Relaxed crystal structures

La2ScGaO6 (P21/c), relaxed in r2SCAN:
{"group": "P2_1/n", "cell": {"a": 5.6, "b": 5.644, "c": 7.948, "beta": 89.77}, "sites": [["La", "4e", 0.9916, 0.0345, 0.2493], ["Ga", "2c", 0, 0.5, 0], ["Sc", "2b", 0.5, 0, 0], ["O", "4e", 0.0828, 0.4807, 0.2441], ["O", "4e", 0.7201, 0.2922, 0.0441], ["O", "4e", 0.707, 0.282, 0.4556]]}

CaScGaSiO6 (P21/c), relaxed in r2SCAN:
{"group": "P2_1/n", "cell": {"a": 10.015, "b": 9.009, "c": 5.479, "beta": 105.11}, "sites": [["Sc", "4e", 0.0003, 0.9038, 0.2564], ["Ca", "4e", 0.0027, 0.3155, 0.2513], ["Si", "4e", 0.2927, 0.0969, 0.2283], ["Ga", "4e", 0.2867, 0.9089, 0.7294], ["O", "4e", 0.1231, 0.0923, 0.1343], ["O", "4e", 0.1, 0.9077, 0.64], ["O", "4e", 0.3598, 0.2558, 0.3301], ["O", "4e", 0.3739, 0.7402, 0.848], ["O", "4e", 0.3594, 0.0384, 0.0012], ["O", "4e", 0.3534, 0.9827, 0.4676]]}

Ac2GaAlO6 (P4/mmm), relaxed in r2SCAN:
{"group": "P4/mmm", "cell": {"a": 3.903, "c": 7.808}, "sites": [["Ga", "1a", 0, 0, 0], ["Al", "1b", 0, 0, 0.5], ["Ac", "2h", 0.5, 0.5, 0.2525], ["O", "2f", 0, 0.5, 0], ["O", "2e", 0, 0.5, 0.5], ["O", "2g", 0, 0, 0.2572]]}

Ac2GaAlO6 (P4/mmm), relaxed in r2SCAN:
{"group": "P4/mmm", "cell": {"a": 5.517, "c": 3.904}, "sites": [["Ga", "1a", 0, 0, 0], ["Al", "1c", 0.5, 0.5, 0], ["Ac", "2e", 0, 0.5, 0.5], ["O", "1b", 0, 0, 0.5], ["O", "1d", 0.5, 0.5, 0.5], ["O", "4j", 0.2549, 0.2549, 0]]}
